Relaxed structures from a DFT study of an O vacancy near the interface of Hf0.5Zr0.5O2/SiO2 on Si(001)

They can include metastable forms and reference structures, such as a clean host or a free molecule. Learned potentials proposed many of the starting structures, and made any amorphous part.

A reaction's end (H5Hf17O129Si122Zr16, charge +1), relaxed in r2SCAN:
289
Lattice="10.8885 0 0 0 10.8885 0 1.0861 -0.355 38.0228" pbc="T T T"
O 2.868 2.759 0.111
O 8.328 8.136 0.166
Si 4.048 3.881 0.285
Si 9.471 9.292 0.266
Si 1.613 1.757 0.409
Si 2.017 7.075 0.398
Si 4.111 9.412 0.418
Si 7.217 6.99 0.483
Si 7.525 1.823 0.577
Si 9.193 3.601 0.601
Si 0.247 8.172 1.55
Si 2.837 0.077 1.615
Si 8.491 0.04 1.719
Si 5.682 2.802 1.653
Si 3.042 5.483 1.729
Si 5.644 8.213 1.732
Si 0.115 2.786 1.843
Si 8.319 5.409 1.793
Si 4.276 1.404 2.98
Si 9.787 6.819 3.003
Si 1.535 9.559 3.002
Si 7.037 9.593 3.046
Si 1.565 4.18 3.073
Si 4.354 6.83 3.132
Si 9.793 1.321 3.192
Si 6.933 4.13 3.157
Si 5.631 0.049 4.386
Si 8.353 2.731 4.441
Si 2.93 2.762 4.383
Si 0.216 5.512 4.444
Si 2.916 8.214 4.389
Si 8.404 8.19 4.375
Si 0.259 -0.026 4.499
Si 5.65 5.49 4.539
Si 1.605 1.398 5.797
Si 6.981 1.389 5.785
Si 4.25 4.108 5.808
Si 9.731 4.117 5.782
Si 1.567 6.872 5.787
Si 7.056 6.862 5.814
Si 9.732 9.525 5.801
Si 4.283 9.569 5.771
Si 8.356 0.022 7.122
Si 0.209 2.753 7.141
Si 5.634 2.754 7.146
Si 2.905 5.496 7.142
Si 5.656 8.215 7.147
Si 2.947 0.043 7.17
Si 8.389 5.474 7.173
Si 11.089 8.184 7.171
Si 4.307 1.408 8.535
Si 9.708 1.387 8.487
Si 1.553 4.142 8.504
Si 6.991 4.109 8.511
Si 4.284 6.836 8.503
Si 9.735 6.836 8.549
Si 1.561 9.555 8.512
Si 7.017 9.575 8.516
Si 11.045 0.005 9.844
Si 5.679 0.05 9.883
Si 8.337 2.732 9.866
Si 2.944 2.812 9.852
Si 5.634 5.473 9.875
Si 11.086 5.47 9.899
Si 2.937 8.202 9.872
Si 8.354 8.204 9.893
Si 1.55 1.407 11.091
Si 9.671 4.112 11.213
Si 1.569 6.844 11.24
Si 6.968 6.847 11.24
Si 4.334 9.561 11.215
Si 7.011 1.386 11.301
Si 4.299 4.138 11.293
Si 9.693 9.564 11.284
Si 2.943 0.105 12.425
Si 11.053 2.688 12.453
Si 2.946 5.544 12.638
Si 8.315 5.488 12.589
Si 11.091 8.197 12.602
Si 8.311 -0.012 12.711
Si 5.657 2.756 12.672
Si 5.654 8.209 12.656
Si 1.515 4.066 13.753
Si 1.64 9.633 13.782
Si 4.26 1.336 13.945
Si 9.764 1.361 13.936
Si 6.981 4.157 14.046
Si 9.703 6.84 13.951
Si 4.218 6.963 14.089
Si 6.979 9.513 14.174
Si 2.605 2.521 15.096
Si 10.907 5.211 15.096
Si 0.516 0.212 15.188
Si 8.701 3.003 15.191
Si 5.812 5.798 15.34
Si 3.253 8.834 15.278
Si 5.081 10.441 15.267
Si 8.203 7.871 15.474
O 1.541 1.403 15.644
O 9.814 4.112 15.72
O 7.025 6.79 15.806
H 0.796 5.853 16.181
O 8.133 2.207 16.508
O 3.06 3.285 16.463
O 11.134 10.286 16.595
H 5.36 -0.005 16.665
O 5.065 5.439 16.753
O 2.483 8.777 16.768
O 8.87 8.132 16.969
Si 1.222 9.427 17.583
O 6.4 3.546 17.898
Si 7.791 2.723 17.994
Si 2.531 3.386 17.984
O 1.003 3.993 18.029
O 9.967 5.937 18.019
Si 5.248 4.652 18.137
Si 9.753 7.536 18.194
O 11.199 8.25 18.228
O 9.143 3.496 18.513
Si 10.44 4.496 18.596
O 2.544 1.943 18.686
O 3.761 4.229 18.672
O 1.783 10.332 18.806
O 7.382 1.501 18.948
O 5.902 5.55 19.33
O 8.99 7.785 19.644
Si 1.948 0.81 19.658
O 6.642 10.086 20.014
Si 7.501 0.577 20.248
O 11.431 1.365 20.239
O 10.721 4.702 20.188
O 9.084 0.348 20.495
Si 6.338 5.19 20.84
O 2.93 0.584 20.933
O 7.801 4.571 21.157
Si 9.205 8.048 21.226
Si 10.165 1.335 21.259
Hf 5.973 8.787 21.3
O 5.253 4.147 21.494
O 6.328 6.672 21.53
O 6.997 1.269 21.632
O 10.361 9.046 21.588
O 3.214 5.735 21.743
Zr 9.736 4.466 21.787
O 4.113 8.227 21.954
O 9.366 6.632 22.085
O 7.837 8.585 22.053
O 1.5 7.665 22.233
O 2.813 3.13 22.279
Si 3.867 4.351 22.267
Si 2.975 7.171 22.43
O 10.611 0.488 22.635
O 5.367 10.27 22.576
Hf 3.121 1.034 22.822
H 8.827 2.222 22.864
O 11.276 4.704 23.172
Zr 11.515 9.245 23.179
Zr 7.601 6.648 23.337
O 2.513 9.978 23.294
Hf 6.532 0.829 23.491
O 4.883 1.936 23.581
O 8.53 2.017 23.82
O 6.451 5.024 23.844
O 1.549 1.759 23.858
O 3.848 4.576 23.929
O 8.857 4.88 23.966
O 3.339 7.187 24.101
O 5.885 7.619 24.107
Zr 4.405 9.182 24.136
Hf 1.842 3.802 24.249
Hf 10.561 1.381 24.487
O 11.496 7.794 24.726
Zr 10.462 6.001 24.775
O 8.758 7.439 24.817
O 6.193 10.171 24.9
O 10.789 10.382 24.944
Hf 5.042 5.939 25.03
O 3.693 0.325 25.076
Zr 7.502 3.688 25.064
O 6.7 1.717 25.432
O 11.06 3.153 25.441
O 1.447 5.471 25.477
Zr 4.582 2.203 25.731
O 2.762 2.976 25.98
O 5.608 4.018 25.992
Hf 2.172 7.309 26.073
O 3.724 8.77 26.069
O 6.766 6.224 26.344
O 8.559 9.722 26.474
O 3.807 6.061 26.586
O 9.861 6.012 26.68
Hf 8.323 7.579 26.811
Zr 6.771 10.593 26.784
O 1.409 0.756 26.884
O 9.85 1.344 26.857
O 8.05 3.746 26.946
Zr 3.009 10.478 26.937
O 1.342 9.089 26.969
Hf 10.464 10.214 26.962
O 4.772 0.879 27.339
Hf 1.042 2.707 27.302
O 6.529 8.755 27.605
Zr 6.562 4.92 27.972
O 10.02 8.123 27.957
O 1.909 6.842 28.125
O 7.306 1.101 28.186
O 10.424 3.86 28.248
Hf 8.917 2.409 28.363
O 2.332 3.784 28.405
O 4.969 3.677 28.535
Zr 3.431 5.499 28.59
O 8.11 6.199 28.597
Hf 10.022 5.808 28.794
O 5.295 6.402 28.93
O 2.818 9.722 28.948
O 10.67 10.383 28.99
Zr 0.902 8.514 29.083
Zr 5.666 1.874 29.267
O 0.998 1.879 29.395
O 7.393 3.431 29.419
Hf 5.834 8.34 29.478
O 5.468 10.473 29.694
O 3.788 1.5 29.931
O 11.04 6.959 30.146
O 9.322 1.852 30.275
Hf 2.429 2.971 30.302
O 7.456 8.22 30.442
O 2.938 5.109 30.464
Hf 3.665 10.364 30.593
Zr 10.955 0.521 30.707
O 9.626 4.665 30.767
O 4.456 8.473 30.956
O 0.976 9.36 30.993
O 5.899 2.529 31.3
Zr 7.991 3.259 31.454
O 2.048 0.88 31.67
O 1.098 3.659 31.731
Si 10.634 4.505 32.015
Si 7.768 8.415 32.018
O 3.565 3.373 32.141
O 7.118 4.961 32.108
O 2.446 7.225 32.344
O 9.224 7.851 32.29
Hf 11.212 7.878 32.258
O 9.934 0.132 32.394
O 7.523 9.966 32.378
Si 4.906 2.612 32.598
Zr 2.577 5.185 32.587
O 7.851 1.716 32.672
O 11.283 5.821 32.671
O 6.548 7.606 32.823
O 3.28 9.853 32.765
Si 8.444 0.261 33.017
O 4.351 1.122 32.963
O 4.778 5.958 33.03
Si 2.833 0.494 33.075
O 9.792 3.615 33.115
Hf 4.11 7.965 33.054
Si 6.431 5.95 33.16
O 5.497 3.348 33.923
O 11.23 8.751 34.016
O 1.986 0.797 34.375
O 2.469 5.237 34.531
O 8.267 0.092 34.629
O 7.247 5.84 34.561
Si 10.019 3.457 34.79
O 3.458 7.641 34.896
O 11.546 2.897 35.107
O 8.814 2.533 35.297
O 9.688 4.937 35.333
O 9.294 7.489 35.303
O 3.52 2.578 35.373
Si 1.995 1.978 35.509
Si 5.147 2.836 35.461
Si 8.532 6.078 35.547
Si 10.779 8.177 35.457
Si 7.836 1.275 35.648
O 6.225 1.604 35.599
Si 2.476 6.498 35.556
O 11.856 7.024 35.808
O 5.463 3.847 36.696
O 10.825 9.263 36.685
O 1.896 1.296 36.969
O 2.893 5.922 37.007
O 7.903 6.011 37.038
O 8.193 0.824 37.139
H 5.84 9.628 37.224
H 10.746 3.651 37.279
O 4.109 7.925 37.961

A reaction's end (H5Hf17O129Si122Zr16, charge +1), relaxed in r2SCAN:
289
Lattice="10.8885 0 0 0 10.8885 0 1.0861 -0.355 38.0228" pbc="T T T"
O 2.865 2.747 0.114
O 8.328 8.124 0.174
Si 4.043 3.873 0.287
Si 9.468 9.284 0.272
Si 1.608 1.748 0.409
Si 2.015 7.067 0.397
Si 4.112 9.403 0.421
Si 7.214 6.981 0.489
Si 7.521 1.814 0.577
Si 9.191 3.59 0.603
Si 2.835 0.067 1.614
Si 0.247 8.163 1.552
Si 8.487 0.032 1.721
Si 5.679 2.794 1.654
Si 3.038 5.474 1.73
Si 5.643 8.204 1.738
Si 0.113 2.775 1.846
Si 8.318 5.398 1.795
Si 4.276 1.393 2.981
Si 9.788 6.807 3.004
Si 1.536 9.548 3.004
Si 1.566 4.168 3.075
Si 4.353 6.817 3.133
Si 7.038 9.582 3.051
Si 9.793 1.309 3.194
Si 6.933 4.117 3.159
Si 5.632 0.037 4.388
Si 2.932 2.75 4.384
Si 8.354 2.718 4.442
Si 0.217 5.5 4.446
Si 2.918 8.201 4.39
Si 8.406 8.177 4.377
Si 0.26 -0.039 4.5
Si 5.651 5.478 4.54
Si 1.609 1.384 5.798
Si 6.984 1.375 5.786
Si 4.254 4.093 5.81
Si 9.734 4.102 5.783
Si 7.06 6.847 5.815
Si 1.571 6.857 5.788
Si 9.736 9.51 5.803
Si 4.287 9.555 5.771
Si 8.36 0.007 7.122
Si 0.213 2.738 7.142
Si 5.638 2.739 7.148
Si 2.909 5.481 7.144
Si 5.66 8.201 7.148
Si 2.951 0.027 7.171
Si 8.393 5.459 7.175
Si 0.206 8.169 7.173
Si 4.313 1.39 8.536
Si 9.714 1.37 8.488
Si 1.559 4.125 8.504
Si 6.998 4.092 8.512
Si 4.29 6.819 8.503
Si 9.744 6.817 8.55
Si 1.568 9.539 8.514
Si 7.024 9.559 8.516
Si 11.053 -0.011 9.846
Si 5.688 0.034 9.885
Si 8.345 2.713 9.868
Si 2.949 2.792 9.852
Si 11.093 5.449 9.902
Si 5.641 5.454 9.874
Si 2.945 8.186 9.873
Si 8.364 8.188 9.889
Si 1.556 1.391 11.097
Si 9.682 4.088 11.218
Si 1.578 6.825 11.239
Si 6.982 6.827 11.232
Si 4.344 9.545 11.216
Si 7.021 1.368 11.305
Si 4.308 4.114 11.29
Si 9.701 9.546 11.284
Si 2.954 0.09 12.428
Si 11.061 2.665 12.469
Si 2.955 5.519 12.632
Si 8.325 5.468 12.584
Si 5.673 8.189 12.645
Si 11.099 8.177 12.599
Si 8.324 -0.03 12.716
Si 5.666 2.737 12.675
Si 1.528 4.049 13.762
Si 1.654 9.609 13.777
Si 9.714 6.815 13.946
Si 4.272 1.317 13.953
Si 9.775 1.331 13.959
Si 6.994 4.139 14.045
Si 4.246 6.93 14.067
Si 6.992 9.488 14.171
Si 2.618 2.505 15.106
Si 10.914 5.191 15.103
Si 0.542 0.18 15.2
Si 8.705 2.986 15.198
Si 3.278 8.784 15.244
Si 5.829 5.778 15.344
Si 5.09 10.409 15.262
Si 8.219 7.846 15.469
O 1.555 1.383 15.645
O 9.82 4.093 15.726
O 7.04 6.77 15.822
H 0.793 5.833 16.195
O 8.11 2.214 16.518
O 3.053 3.261 16.485
O 11.203 10.257 16.619
H 5.362 -0.05 16.666
O 5.061 5.421 16.749
O 2.505 8.664 16.725
O 8.915 8.117 16.949
Si 1.295 9.361 17.569
O 6.411 3.573 17.947
Si 7.787 2.729 18.009
Si 2.53 3.365 18.007
O 1.005 3.977 18.071
O 9.977 5.928 18.054
Si 5.238 4.665 18.153
Si 9.78 7.534 18.192
O 11.237 8.231 18.246
O 9.153 3.476 18.522
Si 10.441 4.483 18.632
O 2.535 1.922 18.715
O 3.759 4.213 18.685
O 1.97 10.24 18.76
O 7.371 1.498 18.951
O 5.856 5.596 19.338
Si 2.017 0.713 19.633
O 9 7.827 19.622
O 6.485 10.074 19.95
O 11.399 1.089 20.114
Si 7.419 0.504 20.199
O 10.692 4.678 20.229
O 8.995 0.092 20.339
Si 6.305 5.229 20.846
O 2.924 0.576 20.966
Si 10.134 0.963 21.074
O 7.768 4.595 21.126
Si 9.187 8.109 21.201
H 9.627 2.386 21.253
Hf 5.916 8.809 21.317
O 5.233 4.174 21.497
O 6.31 6.704 21.546
O 7.075 1.193 21.621
O 10.375 9.061 21.595
Zr 9.663 4.613 21.829
O 3.195 5.757 21.765
O 9.337 6.673 22.044
O 4.065 8.255 21.964
O 7.822 8.637 22.018
O 2.81 3.143 22.288
Si 3.855 4.371 22.282
O 1.458 7.653 22.298
Si 2.947 7.187 22.463
O 10.487 0.515 22.585
O 5.374 10.29 22.598
Hf 3.094 1.061 22.864
O 11.231 4.689 23.175
Zr 11.492 9.259 23.235
O 2.472 9.994 23.314
Zr 7.574 6.716 23.377
Hf 6.594 0.868 23.515
O 4.906 1.947 23.581
O 1.453 1.782 23.791
O 6.45 5.063 23.834
O 8.512 2.103 23.938
O 3.832 4.588 23.94
O 8.839 4.977 23.962
O 3.335 7.212 24.123
O 5.868 7.655 24.114
Hf 1.815 3.801 24.249
Zr 4.4 9.223 24.153
Hf 10.401 1.468 24.449
Zr 10.453 6.027 24.816
O 8.757 7.505 24.831
O 11.478 7.832 24.774
O 6.215 10.194 24.899
O 10.703 10.452 24.915
Zr 7.524 3.674 25.031
Hf 5.035 5.948 25.034
O 3.675 0.348 25.059
O 11.029 3.183 25.438
O 6.646 1.712 25.496
O 1.444 5.496 25.466
Zr 4.583 2.227 25.73
O 2.728 2.972 25.96
O 5.604 4.039 25.972
Hf 2.178 7.328 26.091
O 3.724 8.798 26.087
O 6.75 6.264 26.34
O 8.56 9.752 26.537
O 3.801 6.067 26.591
O 9.829 6.013 26.684
Hf 8.305 7.612 26.834
Zr 6.76 10.627 26.796
O 1.407 0.764 26.908
O 9.863 1.389 26.885
O 8.039 3.756 26.933
Hf 10.477 10.272 26.947
O 1.325 9.109 26.972
Zr 3.006 10.5 26.959
O 4.748 0.887 27.345
Hf 1.012 2.717 27.293
O 6.512 8.772 27.606
Zr 6.551 4.93 27.945
O 10.01 8.075 27.999
O 1.914 6.863 28.133
O 7.296 1.125 28.202
O 10.411 3.89 28.259
Hf 8.902 2.446 28.375
O 2.316 3.782 28.399
O 4.955 3.681 28.507
Zr 3.42 5.497 28.593
O 8.08 6.213 28.598
Hf 9.995 5.838 28.811
O 5.278 6.406 28.93
O 2.796 9.741 28.959
O 10.64 10.384 28.986
Zr 0.879 8.524 29.09
Zr 5.649 1.894 29.265
O 0.967 1.888 29.398
O 7.371 3.458 29.421
Hf 5.817 8.342 29.474
O 5.455 10.482 29.692
O 3.771 1.514 29.933
O 11.046 6.958 30.167
O 9.299 1.873 30.287
Hf 2.401 2.974 30.302
O 7.436 8.223 30.445
O 2.929 5.104 30.465
Hf 3.66 10.377 30.596
Zr 10.929 0.527 30.705
O 9.599 4.687 30.779
O 4.443 8.482 30.957
O 0.94 9.372 30.998
O 5.875 2.547 31.299
Zr 7.968 3.271 31.459
O 2.024 0.889 31.668
O 1.075 3.675 31.729
Si 10.611 4.518 32.023
Si 7.747 8.425 32.02
O 7.102 4.972 32.118
O 3.536 3.373 32.151
O 2.428 7.229 32.342
O 9.205 7.864 32.294
Hf 11.193 7.884 32.262
O 9.91 0.147 32.395
O 7.5 9.977 32.373
Si 4.882 2.618 32.598
Zr 2.554 5.19 32.586
O 7.822 1.727 32.677
O 11.262 5.828 32.689
O 6.53 7.618 32.831
O 3.257 9.858 32.762
Si 8.42 0.272 33.016
O 4.332 1.123 32.953
O 4.762 5.966 33.033
Si 2.811 0.499 33.071
O 9.774 3.618 33.12
Hf 4.091 7.971 33.052
Si 6.414 5.962 33.168
O 5.478 3.347 33.925
O 11.217 8.755 34.023
O 1.971 0.801 34.376
O 2.457 5.238 34.531
O 8.248 0.093 34.627
O 7.229 5.849 34.569
Si 10.003 3.458 34.793
O 3.441 7.645 34.897
O 11.531 2.899 35.112
O 8.801 2.532 35.304
O 9.672 4.937 35.339
O 9.281 7.49 35.312
O 3.506 2.578 35.379
Si 1.981 1.979 35.511
Si 5.132 2.836 35.462
Si 10.768 8.176 35.462
O 6.211 1.604 35.604
Si 8.517 6.08 35.553
Si 2.465 6.498 35.556
Si 7.821 1.274 35.651
O 11.844 7.021 35.813
O 5.452 3.845 36.698
O 10.818 9.26 36.692
O 1.886 1.293 36.971
O 2.886 5.92 37.006
O 7.892 6.008 37.045
O 8.182 0.818 37.14
H 5.844 9.617 37.228
H 10.747 3.643 37.284
O 4.111 7.915 37.964

A reaction's end (H5Hf17O129Si122Zr16, charge +1), relaxed in r2SCAN:
289
Lattice="10.8885 0 0 0 10.8885 0 1.0861 -0.355 38.0228" pbc="T T T"
O 2.868 2.749 0.117
O 8.329 8.128 0.175
Si 4.047 3.873 0.285
Si 9.473 9.284 0.266
Si 1.61 1.75 0.408
Si 2.018 7.068 0.392
Si 4.114 9.407 0.425
Si 7.217 6.983 0.486
Si 7.524 1.815 0.573
Si 9.192 3.594 0.604
Si 2.835 0.07 1.619
Si 0.249 8.162 1.551
Si 8.491 0.033 1.718
Si 5.682 2.794 1.655
Si 3.041 5.475 1.728
Si 5.645 8.205 1.739
Si 0.115 2.777 1.847
Si 8.318 5.401 1.797
Si 4.277 1.396 2.985
Si 9.789 6.81 3.006
Si 1.536 9.55 3.006
Si 1.566 4.171 3.076
Si 4.353 6.82 3.135
Si 7.039 9.585 3.052
Si 9.793 1.311 3.195
Si 6.934 4.12 3.162
Si 5.632 0.04 4.392
Si 8.354 2.721 4.447
Si 2.931 2.754 4.388
Si 0.218 5.503 4.45
Si 2.917 8.204 4.394
Si 8.406 8.181 4.381
Si 0.259 -0.036 4.503
Si 5.65 5.48 4.543
Si 1.607 1.387 5.803
Si 6.983 1.378 5.793
Si 4.252 4.098 5.816
Si 9.734 4.106 5.789
Si 1.57 6.861 5.795
Si 7.058 6.851 5.819
Si 9.735 9.514 5.809
Si 4.286 9.558 5.777
Si 8.359 0.011 7.131
Si 2.949 0.032 7.177
Si 0.211 2.742 7.15
Si 5.636 2.744 7.154
Si 2.908 5.487 7.152
Si 8.39 5.463 7.181
Si 5.659 8.204 7.156
Si 11.092 8.174 7.18
Si 4.31 1.395 8.543
Si 9.711 1.375 8.499
Si 1.557 4.13 8.513
Si 6.994 4.097 8.52
Si 4.288 6.825 8.516
Si 1.565 9.544 8.523
Si 7.021 9.562 8.526
Si 9.739 6.824 8.557
Si 5.683 0.038 9.894
Si 11.05 -0.006 9.858
Si 8.338 2.718 9.878
Si 2.949 2.798 9.862
Si 5.64 5.46 9.888
Si 11.089 5.457 9.908
Si 2.942 8.194 9.886
Si 8.36 8.192 9.904
Si 1.556 1.396 11.106
Si 9.673 4.098 11.222
Si 1.571 6.832 11.248
Si 4.34 9.554 11.232
Si 7.013 1.37 11.317
Si 4.306 4.12 11.305
Si 6.977 6.833 11.253
Si 9.696 9.552 11.299
Si 2.951 0.099 12.447
Si 11.053 2.674 12.465
Si 2.949 5.529 12.642
Si 8.325 5.471 12.604
Si 11.096 8.184 12.615
Si 8.314 -0.026 12.732
Si 5.662 2.739 12.694
Si 5.665 8.198 12.668
Si 1.514 4.056 13.76
Si 1.649 9.618 13.793
Si 4.262 1.328 13.981
Si 9.772 1.344 13.957
Si 9.714 6.823 13.969
Si 6.995 4.136 14.065
Si 4.226 6.944 14.086
Si 6.986 9.494 14.2
Si 2.59 2.518 15.117
Si 10.92 5.199 15.123
Si 0.525 0.188 15.207
Si 8.723 2.994 15.218
Si 5.814 5.777 15.34
Si 3.258 8.801 15.281
Si 5.081 10.417 15.29
Si 8.212 7.838 15.498
O 1.539 1.388 15.668
O 9.831 4.104 15.762
O 7.024 6.766 15.822
H 0.796 5.823 16.23
O 2.983 3.331 16.479
O 8.188 2.204 16.552
O 11.149 10.251 16.611
H 5.358 -0.039 16.691
O 5.049 5.415 16.745
O 2.476 8.707 16.762
O 8.892 8.051 16.996
Si 1.238 9.383 17.592
O 6.456 3.585 17.895
Si 7.808 2.713 18.027
Si 2.559 3.364 18.029
Si 5.272 4.656 18.138
O 1.046 4.006 18.238
O 10.014 5.901 18.169
Si 9.76 7.512 18.254
O 11.207 8.226 18.264
O 9.167 3.453 18.616
O 2.592 1.894 18.658
O 3.804 4.192 18.694
Si 10.441 4.449 18.709
O 1.848 10.282 18.793
O 7.338 1.493 18.944
O 5.907 5.578 19.317
Si 1.978 0.769 19.637
O 8.973 7.771 19.675
O 6.629 10.07 19.989
Si 7.513 0.541 20.221
O 11.442 1.322 20.153
O 9.101 0.308 20.402
O 10.639 4.599 20.388
H 0.598 4.961 20.687
Si 6.315 5.206 20.834
O 2.938 0.578 20.93
O 7.742 4.491 21.143
Si 10.166 1.318 21.175
Si 9.189 8.007 21.268
Hf 5.96 8.798 21.302
O 5.209 4.18 21.465
O 6.331 6.678 21.523
O 7.055 1.251 21.61
O 10.337 9.026 21.596
O 3.14 5.747 21.736
O 4.096 8.232 21.919
Zr 9.415 4.008 22.122
O 9.325 6.608 22.131
O 7.817 8.599 22.064
O 2.792 3.149 22.248
O 1.466 7.675 22.241
Si 3.838 4.375 22.257
Si 2.949 7.202 22.427
O 10.605 0.486 22.562
O 5.37 10.292 22.57
Hf 3.104 1.044 22.821
O 11.155 4.564 23.118
Zr 11.487 9.308 23.171
O 2.508 9.988 23.278
Zr 7.582 6.698 23.353
Hf 6.553 0.864 23.46
O 4.884 1.944 23.553
O 1.513 1.768 23.808
O 8.657 2.371 23.756
O 6.433 5.043 23.825
O 3.831 4.593 23.909
O 8.812 4.961 23.997
O 3.33 7.217 24.086
O 5.856 7.649 24.105
Zr 4.403 9.213 24.137
Hf 1.815 3.805 24.219
Hf 10.464 1.477 24.372
Zr 10.456 6.082 24.677
O 11.479 7.88 24.723
O 8.743 7.517 24.808
O 6.216 10.203 24.886
O 10.697 10.475 24.898
Hf 5.032 5.947 25.018
O 3.694 0.328 25.058
Zr 7.512 3.706 25.069
O 1.431 5.523 25.345
O 6.74 1.733 25.381
O 11.078 3.155 25.431
Zr 4.585 2.219 25.703
O 2.76 2.98 25.932
O 5.589 4.022 25.986
Hf 2.155 7.331 26.053
O 3.72 8.776 26.066
O 6.762 6.237 26.324
O 8.591 9.744 26.53
O 9.868 6.032 26.589
O 3.772 6.062 26.56
Hf 8.335 7.593 26.801
Zr 6.795 10.617 26.775
O 1.442 0.755 26.908
O 9.893 1.4 26.912
Hf 10.501 10.295 26.929
Zr 3.037 10.486 26.945
O 8.04 3.761 26.963
O 1.335 9.111 26.957
O 4.788 0.903 27.314
Hf 1.027 2.704 27.276
O 6.523 8.779 27.585
Zr 6.563 4.94 27.968
O 10.029 8.043 27.99
O 1.861 6.82 28.086
O 7.311 1.14 28.17
O 10.438 3.899 28.23
Hf 8.925 2.458 28.384
O 2.338 3.768 28.377
O 4.966 3.701 28.54
Zr 3.418 5.495 28.567
O 8.125 6.198 28.566
Hf 10.054 5.861 28.744
O 5.276 6.426 28.904
O 2.828 9.711 28.944
O 10.653 10.368 28.976
Zr 0.893 8.523 29.075
Zr 5.668 1.896 29.259
O 0.975 1.887 29.395
O 7.381 3.454 29.433
Hf 5.824 8.358 29.459
O 5.465 10.489 29.678
O 3.781 1.51 29.913
O 11.063 6.963 30.158
O 9.311 1.862 30.287
Hf 2.416 2.977 30.286
O 2.914 5.12 30.439
O 7.442 8.22 30.43
Hf 3.665 10.377 30.586
Zr 10.942 0.521 30.697
O 9.622 4.673 30.764
O 4.464 8.492 30.956
O 0.97 9.373 30.986
O 5.898 2.529 31.299
Zr 7.99 3.273 31.46
O 2.04 0.891 31.66
O 1.098 3.671 31.729
Si 10.631 4.515 32.007
Si 7.76 8.426 32.004
O 3.567 3.389 32.119
O 7.114 4.972 32.113
Hf 11.207 7.883 32.245
O 2.446 7.234 32.333
O 9.22 7.868 32.276
O 9.929 0.138 32.39
O 7.517 9.98 32.359
Si 4.899 2.622 32.59
Zr 2.573 5.195 32.571
O 7.849 1.729 32.681
O 11.281 5.829 32.672
O 6.548 7.62 32.823
O 3.272 9.863 32.757
Si 8.439 0.269 33.01
O 4.337 1.135 32.957
O 4.776 5.972 33.024
Hf 4.105 7.977 33.046
Si 2.821 0.503 33.066
O 9.794 3.623 33.115
Si 6.428 5.966 33.16
O 5.485 3.353 33.92
O 11.227 8.748 34.013
O 1.977 0.804 34.37
O 2.471 5.241 34.518
O 8.261 0.089 34.623
O 7.237 5.851 34.565
Si 10.017 3.461 34.787
O 3.453 7.648 34.892
O 11.543 2.903 35.113
O 8.818 2.529 35.297
O 9.679 4.936 35.337
O 9.291 7.489 35.307
O 3.516 2.577 35.378
Si 1.991 1.98 35.508
Si 5.143 2.836 35.456
Si 8.526 6.08 35.548
Si 2.476 6.499 35.546
Si 10.779 8.174 35.453
Si 7.835 1.274 35.641
O 6.225 1.606 35.593
O 11.855 7.02 35.806
O 5.461 3.841 36.698
O 10.826 9.256 36.687
O 1.894 1.293 36.968
O 2.897 5.922 36.998
O 7.899 6.01 37.041
O 8.189 0.822 37.135
H 5.845 9.625 37.234
H 10.75 3.648 37.285
O 4.113 7.92 37.966
